Relaxed surfaces of Y4ScN4 (I4/m)

Miller indices refer to the conventional cell with roughly a = 7.6 Å, c = 4.9 Å. A slab's termination, or an adsorbate's site, needn't be the most stable one. Unless it was free, the lattice is the bulk crystal's, which may come from another functional.

A (001) slab (20 N, 5 Sc and 20 Y atoms), relaxed in r2SCAN:
45
Lattice="7.6291 0 0 0 7.6291 0 0 0 25.0968" pbc="T T F"
Sc 0 0 7.697
N 5.457 0.71 7.743
Y 2.926 1.43 7.686
N 0.71 2.172 7.743
Y 6.199 2.926 7.686
Y 1.43 4.703 7.686
N 6.919 5.457 7.743
Y 4.703 6.199 7.686
N 2.172 6.919 7.743
N 3.075 1.593 10.035
N 6.036 3.075 10.035
Sc 3.815 3.815 10.05
N 1.593 4.554 10.035
N 4.554 6.036 10.035
Y 5.274 0.825 10.12
Y 0.825 2.355 10.12
Y 6.804 5.274 10.12
Y 2.355 6.804 10.12
Sc 0 0 12.548
N 5.403 0.738 12.548
Y 2.992 1.469 12.548
N 0.738 2.226 12.548
Y 6.16 2.992 12.548
Y 1.469 4.637 12.548
N 6.891 5.403 12.548
Y 4.637 6.16 12.548
N 2.226 6.891 12.548
Y 5.274 0.825 14.977
Y 0.825 2.355 14.977
Sc 3.815 3.815 15.047
Y 6.804 5.274 14.977
Y 2.355 6.804 14.977
N 3.075 1.593 15.062
N 6.036 3.075 15.062
N 1.593 4.554 15.062
N 4.554 6.036 15.062
Sc 0 0 17.4
N 5.457 0.71 17.354
Y 2.926 1.43 17.41
N 0.71 2.172 17.354
Y 6.199 2.926 17.41
Y 1.43 4.703 17.41
N 6.919 5.457 17.354
Y 4.703 6.199 17.41
N 2.172 6.919 17.354

A (310) slab (20 N, 5 Sc and 20 Y atoms), relaxed in r2SCAN:
45
Lattice="4.8984 0 0 2.4492 12.0627 0 0 0 25.1303" pbc="T T F"
Y 2.449 4.906 7.745
Y 2.449 9.642 7.656
N 4.898 0.066 7.797
N 4.898 4.675 7.818
N 2.449 7.253 7.762
Y 4.898 7.29 7.828
Y 4.898 11.978 7.813
Sc 4.898 2.41 7.937
N 4.898 9.67 7.89
Y 4.898 0.058 10.136
N 4.898 2.399 10.067
Y 4.898 4.811 10.092
N 4.898 7.332 10.105
Sc 4.898 9.645 10.147
N 4.898 11.965 10.118
N 2.449 4.84 10.157
Y 2.449 7.175 10.188
Y 2.449 2.457 10.252
Y 4.898 7.328 12.518
N 4.898 9.642 12.474
Y 4.898 12.019 12.472
Y 4.898 2.322 12.612
N 2.449 2.524 12.562
Sc 2.449 4.825 12.565
N 2.449 7.126 12.568
N 4.898 0.008 12.656
Y 2.449 9.694 12.658
Y 2.449 2.475 14.942
Y 2.449 7.193 14.878
Sc 4.898 0.005 14.984
N 4.898 2.319 15.026
N 2.449 4.81 14.974
Y 4.898 4.839 15.038
Y 4.898 9.592 14.994
N 2.449 9.748 15.012
N 4.898 7.252 15.064
Sc 4.898 7.24 17.193
N 2.449 12.043 17.24
Y 4.898 2.361 17.302
N 4.898 4.975 17.312
N 4.898 9.584 17.333
Y 2.449 9.735 17.317
N 2.449 2.398 17.368
Y 2.449 4.745 17.385
Y 2.449 0.008 17.475

A (101) slab (12 N, 3 Sc and 12 Y atoms), relaxed in r2SCAN:
27
Lattice="5.9246 0 0 1.0125 5.8374 0 0 0 26.768" pbc="T T F"
Y 6.063 3.347 7.743
N 5.197 5.243 8.407
Y 3.1 1.342 8.459
N 1.845 3.808 9.002
Sc 0.044 0.057 9.253
N 4.964 2.193 9.517
Y 3.836 4.311 10.021
N 1.965 0.682 10.402
Y 0.983 2.75 10.896
Y 3.923 1.39 11.78
N 3.006 3.48 12.188
Y 2.051 5.628 12.596
N 5.86 2.03 12.995
Sc 4.912 4.133 13.384
N 2.952 0.399 13.773
Y 1.848 2.639 14.172
N 0.893 4.787 14.58
Y 4.889 1.039 14.988
Y 2.916 5.517 15.872
N 0.922 1.747 16.366
Y 5.988 3.956 16.747
N 3.848 0.236 17.251
Sc 2.843 2.373 17.515
N 2.054 4.458 17.766
Y 5.711 1.087 18.309
N 4.627 3.024 18.361
Y 3.761 4.92 19.025

A (100) slab (24 N, 6 Sc and 24 Y atoms), relaxed in r2SCAN:
54
Lattice="7.6291 0 0 0 9.7968 0 0 0 26.7437" pbc="T T F"
Sc 7.299 9.793 7.883
Y 5.212 2.592 8.53
Y 5.214 7.207 8.538
N 5.364 9.794 8.45
N 5.1 4.899 8.627
Y 2.928 4.903 9.082
Y 3.055 9.795 9.05
N 3.134 2.432 9.361
N 3.134 7.365 9.371
N 0.698 0 9.719
Y 0.874 2.486 9.964
Y 0.88 7.313 9.98
N 0.839 4.903 10.063
Y 6.204 4.899 10.62
Y 6.133 0 10.696
N 6.022 2.475 10.676
N 6.018 7.325 10.685
Sc 3.794 2.459 11.469
Sc 3.795 7.34 11.484
N 1.59 2.424 12.154
N 1.595 7.37 12.19
Y 1.459 -0.001 12.283
Y 1.471 4.9 12.309
Y 6.796 2.452 12.906
Y 6.805 7.346 12.903
N 6.898 9.793 13.048
N 6.902 4.904 13.095
N 4.542 2.444 13.648
N 4.546 7.351 13.696
Y 4.639 0.002 13.841
Y 4.648 4.895 13.838
Y 2.344 2.448 14.435
Y 2.356 7.348 14.461
N 2.225 4.923 14.59
N 2.219 9.774 14.553
Sc 0.019 0.007 15.26
Sc 0.02 4.888 15.275
Y 5.31 7.348 16.048
N 5.425 0.023 16.059
Y 5.24 2.448 16.124
N 5.422 4.873 16.068
N 2.976 2.445 16.681
Y 2.935 0.034 16.763
Y 2.941 4.862 16.78
N 3.116 7.348 17.025
N 0.68 4.916 17.383
N 0.68 9.78 17.373
Y 0.886 2.445 17.662
Y 0.759 7.349 17.694
N 6.343 2.449 18.116
Y 6.23 0.14 18.205
Y 6.232 4.755 18.214
N 6.08 7.35 18.294
Sc 4.144 7.351 18.861

A (123) slab (28 N, 7 Sc and 28 Y atoms), relaxed in r2SCAN:
63
Lattice="5.9246 0 0 -1.0125 16.3368 0 0 0 27.0044" pbc="T T F"
Y 3.469 0.731 7.752
N 5.121 1.759 8.644
N 3.287 15.274 8.618
Y 0.903 3.111 9.042
Y 4.099 13.287 9.114
Y 2.311 6.449 9.18
Sc -0.856 16.296 9.192
N 2.077 1.141 9.583
N -0.07 14.304 9.935
N 3.067 4.57 9.978
N 4.02 7.429 10.141
Y 3.927 2.51 10.501
Sc 4.994 5.624 10.51
Y -0.197 8.808 10.517
Y 1.893 15.374 10.527
Y 1.017 12.145 10.707
N 0.987 6.879 11.108
N 0.015 3.583 11.181
N 2.976 13.276 11.181
N 1.985 10.239 11.536
Y 1.882 4.744 11.986
Y 2.869 8.17 11.982
Sc 3.853 11.269 11.983
Y 1.045 1.491 12.079
Y 4.907 14.475 12.104
N 4.874 9.295 12.641
N 2.943 2.624 12.75
N -0.058 12.458 12.756
N 0.991 15.778 12.806
Sc 3.9 0.609 13.502
Y 4.887 3.779 13.461
Y 0.029 7.146 13.499
Y 0.833 10.408 13.506
Y 1.899 13.776 13.543
N 5.796 1.776 14.198
N 0.92 5.097 14.249
N 3.843 14.93 14.254
N 1.913 8.26 14.363
Y 1.88 3.079 14.901
Y -0.183 16.064 14.926
Sc 2.934 6.286 15.021
Y 3.918 9.384 15.022
Y 4.905 12.81 15.018
N 4.802 7.315 15.468
N 3.81 4.279 15.823
N 0.847 13.971 15.824
N -0.125 10.676 15.896
Y -0.155 5.409 16.297
Y 4.893 2.181 16.478
Y 1.059 8.746 16.488
Sc 1.793 11.931 16.495
Y 2.86 15.044 16.503
N 2.767 10.126 16.863
N 3.72 12.984 17.026
N 0.932 3.251 17.069
N 5.722 0.076 17.421
Sc 1.718 1.259 17.812
Y 4.476 11.105 17.825
Y 2.688 4.267 17.891
Y -0.041 14.443 17.963
N 3.5 2.281 18.386
N 1.665 15.795 18.36
Y 4.331 0.487 19.252

A (213) slab (28 N, 7 Sc and 28 Y atoms), relaxed in r2SCAN:
63
Lattice="5.9246 0 0 1.0125 16.3368 0 0 0 26.4157" pbc="T T F"
Y 3.436 1.091 7.715
Y 6.129 13.45 7.98
N 5.299 15.48 8.052
N 5.076 1.848 8.856
Sc 1.148 16.313 8.899
N 1.943 14.208 9.056
Y 3.14 11.768 9.159
Y 5.062 7.85 9.42
N 2.04 0.997 9.581
Y 0.837 3.068 9.607
N 4.222 9.859 9.606
Y 3.907 15.025 9.906
N 5.005 12.857 9.983
Sc 6.005 10.706 10.25
N 0.868 8.576 10.531
Y 1.995 6.242 10.637
Y 3.867 2.059 10.843
N 2.967 4.181 10.913
N 2.013 11.596 11.211
Y 1.043 13.728 11.17
N 3.963 7.177 11.428
Y 2.861 9.398 11.403
Sc 4.832 5.062 11.621
N 5.856 2.927 11.781
Y 1.021 0.634 12.083
N 3.026 14.79 12.217
Y 3.972 12.657 12.364
Y 5.895 8.109 12.622
N 0.933 6.015 12.702
Y 1.796 3.795 12.871
N 2.916 1.529 13.044
Sc 4.912 15.728 13.208
N 5.896 13.59 13.371
Y 1.091 11.324 13.545
N 1.955 9.104 13.714
Y 2.917 7.01 13.793
Y 4.84 2.462 14.052
N 5.786 0.329 14.198
Y 1.866 14.485 14.333
N 2.955 12.192 14.634
Sc 3.979 10.057 14.794
Y 5.951 5.721 15.013
N 4.849 7.942 14.988
Y 1.844 1.391 15.246
N 0.874 3.523 15.205
N 5.845 10.938 15.502
Y 4.945 13.06 15.573
Y 0.893 8.877 15.779
N 2.019 6.543 15.885
Sc 2.806 4.413 16.165
N 3.807 2.262 16.433
Y 4.904 0.094 16.51
N 4.589 5.26 16.81
Y 2.05 12.051 16.809
N 6.772 14.122 16.835
Y 3.75 7.269 16.996
Y 5.672 3.351 17.257
N 0.944 0.911 17.359
Sc 2.751 15.143 17.517
N 3.736 13.271 17.56
Y 2.682 1.669 18.435
N 4.525 15.976 18.364
Y 5.376 14.028 18.7

A (201) slab (28 N, 7 Sc and 28 Y atoms), relaxed in r2SCAN with the first 28 atoms held:
63
Lattice="7.6291 0 0 0 12.417 0 0 0 27.5324" pbc="T T F"
Sc 3.815 4.276 11.509
N 0.728 1.355 11.744
Y 4.645 7.656 11.863
N 1.609 4.723 12.083
Y 5.274 10.995 12.164
Y 6.17 1.833 12.358
N 2.206 8.105 12.44
Y 6.798 5.173 12.66
N 3.087 11.473 12.778
Sc 0 8.552 13.014
N 4.542 5.631 13.249
Y 0.831 11.932 13.367
N 5.424 8.999 13.588
Y 1.459 2.854 13.669
Y 2.356 6.109 13.863
N 6.02 12.381 13.945
Y 2.984 9.449 14.165
N 6.902 3.332 14.283
Sc 3.815 0.411 14.519
N 0.728 9.907 14.754
Y 4.645 3.791 14.872
N 1.609 0.858 15.093
Y 5.274 7.13 15.174
N 2.206 4.24 15.449
Y 6.17 10.385 15.368
Y 6.798 1.308 15.67
N 3.087 7.608 15.788
Sc 0 4.687 16.023
Y 1.254 10.406 7.888
N 6.891 10.922 8.595
Y 4.713 11.354 8.889
Y 5.176 2.591 9.305
N 1.266 8.692 9.27
N 2.104 11.745 9.453
Y 6.698 8.881 9.683
Sc 7.606 12.386 9.947
N 3.153 2.89 10.107
N 5.335 0.497 10.43
Y 0.954 3.287 10.363
N 4.617 9.638 10.386
Y 1.411 6.842 10.638
Y 2.356 9.935 10.875
N 5.957 3.702 11.021
Y 2.958 0.814 11.081
N 6.952 7.282 11.423
N 4.459 1.674 16.127
N 5.472 5.257 16.513
Y 0.823 8.131 16.454
Y 1.507 11.352 16.573
Y 2.375 2.193 16.782
N 6.098 8.478 17.082
Y 2.86 5.696 17.179
N 0.654 6.067 17.422
N 6.936 11.928 17.386
Sc 3.844 8.95 17.545
Y 4.609 0.057 17.848
N 1.741 9.556 18.03
Y 6.256 6.352 18.234
N 2.258 0.298 18.392
Sc 0.324 0.68 18.848
Y 6.668 10.002 18.753
N 4.497 10.461 18.891
Y 2.484 10.739 19.699

A (112) slab (20 N, 5 Sc and 20 Y atoms), relaxed in r2SCAN:
45
Lattice="5.9246 0 0 0 10.7892 0 0 0 26.8179" pbc="T T F"
Y 3.442 0.92 7.729
N 4.281 9.817 8.339
Y 5.105 7.788 8.544
N 5.088 1.82 8.762
Sc 0.142 10.763 9.041
Y 0.847 3.141 9.338
N 0.933 8.677 9.502
N 2.046 1.08 9.598
Y 2.025 6.425 9.961
Y 2.896 9.65 10.238
N 3.007 4.418 10.49
N 3.988 7.479 10.599
Y 3.882 2.308 10.699
Sc 4.858 5.38 11.089
N 5.874 3.306 11.513
Y 0.001 8.542 11.674
N 0.968 6.469 12.03
Y 1.028 1.073 12.119
Y 1.832 4.309 12.493
N 2.004 9.732 12.557
N 2.931 2.083 12.953
Y 2.933 7.641 13.004
Sc 3.9 0 13.409
Y 4.866 3.148 13.814
N 4.868 8.707 13.864
N 5.795 1.058 14.261
Y 0.042 6.48 14.325
Y 0.847 9.716 14.699
N 0.907 4.32 14.788
Y 1.874 2.247 15.144
N 1.925 7.484 15.305
Sc 2.941 5.409 15.729
Y 3.917 8.481 16.118
N 3.811 3.31 16.219
N 4.792 6.371 16.328
Y 4.904 1.139 16.58
Y 5.775 4.365 16.857
N 5.753 9.71 17.22
N 0.941 2.112 17.316
Y 1.028 7.649 17.479
Sc 1.732 0.026 17.777
N 2.712 8.969 18.056
Y 2.694 3.001 18.273
N 3.518 0.972 18.479
Y 4.357 9.87 19.089

A (121) slab (16 N, 4 Sc and 16 Y atoms), relaxed in r2SCAN with the first 13 atoms held:
36
Lattice="5.9246 0 0 -2.8871 8.5944 0 0 0 26.4745" pbc="T T F"
N 2.977 1.834 11.793
N 0.136 3.484 11.801
N 0.014 6.933 11.898
N -2.826 8.582 11.906
Y 4.077 0.038 13.225
Y 1.043 1.847 13.175
Sc -1.875 6.944 13.249
Y 4.019 3.447 13.324
Y 0.986 5.257 13.273
N -0.923 5.306 14.593
N 2.161 6.956 14.601
N 4.926 1.811 14.697
N 2.086 3.46 14.706
Y 0.17 6.882 7.784
Y 2.956 4.943 7.888
Sc 2.985 8.394 7.919
N -1.873 6.898 8.926
N 1.252 8.448 9.006
N 1.122 5.273 9.086
N 3.746 3.658 9.399
Y 4.809 1.845 10.328
Y -0.795 5.158 10.425
Sc 1.988 3.442 10.494
Y 2.082 6.934 10.523
Y -0.87 8.592 10.527
Sc 3.031 1.805 15.947
Y 3.063 5.338 15.957
Y 5.802 0.159 16.102
Y 0.034 6.868 16.108
Y 0.326 3.495 16.241
N 1.322 1.666 17.106
N 1.225 5.386 17.28
N 0.984 8.535 17.44
N -2.001 7.165 17.505
Y 2.015 0.283 18.579
Y 2.049 6.827 18.655

A (132) slab (24 N, 6 Sc and 24 Y atoms), relaxed in r2SCAN with the first 23 atoms held:
54
Lattice="5.9246 0 0 -1.8746 13.9994 0 0 0 26.8656" pbc="T T F"
N 2.161 13.74 11.322
Y -0.027 6.762 11.4
Sc 3.037 8.421 11.714
Y 0.177 10.079 12.028
N 3.914 3.101 12.106
Y 3.068 11.862 12.341
N 1.073 4.716 12.444
N 3.989 6.547 12.703
Y 0.12 13.4 12.806
N 1.149 8.162 13.041
Y 4.885 1.184 13.119
Sc 2.025 2.842 13.433
Y 5.089 4.501 13.747
N 1.026 11.522 13.825
Y 2.056 6.284 14.059
N 4.111 13.137 14.163
N 2.977 0.968 14.421
Y -0.893 7.821 14.525
N 0.136 2.583 14.76
Y 1.998 9.604 14.838
Sc -0.862 11.263 15.152
N 0.014 5.943 15.543
Y 2.202 12.921 15.465
Y 1.111 1.975 7.819
Y 4.121 4.04 8.165
N 1.821 0.314 9.013
N 5.173 2.085 9
N 2.215 3.456 9.185
Y 3.949 10.376 9.508
Y 1.025 12.447 9.647
N 4.925 5.146 9.82
Sc -1.814 13.917 9.991
Y 3.223 1.673 10.281
Y 0.184 3.461 10.644
N -1.134 8.771 10.698
N 2.185 10.361 10.804
N -0.889 12.037 10.888
Y 3.073 4.97 11.093
Y 0.985 0.683 15.778
N 3.071 7.652 15.972
N -0.008 9.32 16.049
Y 3.971 2.339 16.099
N 3.314 10.916 16.155
Y 0.926 4.016 16.548
Sc 4.051 5.769 16.868
Y 1.185 7.228 17.217
N 4.807 0.558 17.268
Y 4.173 9.323 17.359
N 2 2.055 17.685
N 4.913 3.69 17.849
N 2.274 5.34 17.852
Sc 3.077 0.364 18.336
Y -0.053 1.831 18.797
Y 3.07 3.747 19.075

A (301) slab (20 N, 5 Sc and 20 Y atoms), relaxed in r2SCAN with the first 18 atoms held:
45
Lattice="7.6291 0 0 3.8146 8.2788 0 0 0 27.3674" pbc="T T F"
Y 8.46 7.607 11.593
N 5.424 4.683 11.909
Y 2.356 1.791 12.164
N 10.716 7.263 12.256
Sc 7.629 4.347 12.555
N 4.542 1.432 12.855
Y 5.274 6.904 12.946
N 2.206 4.012 13.201
Y 6.798 1.088 13.517
Y 4.645 3.675 13.85
N 1.609 0.751 14.166
Y 9.985 6.138 14.421
N 6.902 3.331 14.513
Sc 3.815 0.416 14.812
N 4.542 5.78 15.112
Y 1.459 2.973 15.203
N 6.02 0.081 15.458
Y 6.798 5.436 15.774
Y 6.27 1.303 7.867
Sc 4.132 3.82 8.247
N 0.66 1.213 8.704
N 6.056 3.512 8.772
Y 2.847 0.806 8.938
Y 8.399 3.377 9.337
N 5.523 0.475 9.742
N 3.105 2.951 9.896
Y 6.185 5.69 10.003
Sc 11.439 8.271 10.32
N 8.271 5.292 10.743
Y 5.304 2.52 10.812
N 6.092 7.932 10.876
Y 2.941 5.05 11.248
Y 4.69 8.026 16.096
N 9.144 5.12 16.491
N 6.961 7.737 16.609
Y 6.187 2.172 16.653
Sc 3.827 4.734 17.064
N 8.445 1.951 17.192
Y 9.051 7.446 17.456
N 5.939 4.223 17.678
Y 2.903 1.365 18.035
Y 8.535 3.938 18.313
N 5.097 1.253 18.466
N 3.093 3.573 18.701
Y 5.088 3.222 19.481

A (201) slab (28 N, 7 Sc and 28 Y atoms), relaxed in r2SCAN:
63
Lattice="7.6291 0 0 0 12.417 0 0 0 26.6312" pbc="T T F"
Y 4.292 11.341 7.793
Y 5.172 2.52 8.088
N 2.187 11.861 8.492
Sc 0.206 0.092 8.828
N 3.164 2.91 8.916
Y 0.983 3.301 9.079
N 5.321 0.429 9.212
N 4.351 9.738 9.223
Y 1.309 6.75 9.599
N 5.917 3.673 9.791
Y 2.252 10.047 9.85
Y 3.034 0.908 10.031
Sc 3.82 4.32 10.293
N 6.994 7.187 10.424
Y 4.801 7.75 10.432
N 0.751 1.404 10.461
N 1.523 4.784 10.783
Y 5.322 10.966 10.932
Y 6.179 1.807 11.156
N 2.142 8.08 11.235
Y 6.746 5.116 11.385
N 3.084 11.422 11.622
Sc 7.607 8.534 11.892
N 4.533 5.658 12.057
Y 0.829 11.936 12.21
N 5.401 9.011 12.364
Y 1.455 2.859 12.462
Y 2.366 6.127 12.684
N 6.049 12.356 12.735
N 6.877 3.28 13.002
Y 3.015 9.438 12.991
Sc 3.815 0.411 13.316
Y 4.614 3.802 13.64
N 0.752 9.96 13.63
N 1.58 0.883 13.897
Y 5.263 7.113 13.947
Y 6.175 10.381 14.169
N 2.229 4.229 14.267
Y 6.8 1.303 14.421
N 3.096 7.582 14.574
Sc 0.022 4.705 14.739
N 4.545 1.817 15.009
Y 0.884 8.124 15.246
N 5.487 5.16 15.396
Y 1.45 11.433 15.475
Y 2.307 2.274 15.699
N 6.106 8.456 15.848
Y 2.828 5.49 16.2
N 0.635 6.053 16.208
N 6.878 11.836 16.17
Sc 3.809 8.919 16.338
Y 4.595 12.332 16.6
Y 5.377 3.193 16.781
N 1.713 9.567 16.84
Y 6.32 6.49 17.032
N 2.308 0.394 17.419
N 3.278 3.502 17.408
Y 6.647 9.939 17.552
N 4.465 10.329 17.715
Sc 7.423 0.731 17.803
N 5.442 1.378 18.139
Y 2.457 10.72 18.543
Y 3.337 1.899 18.838
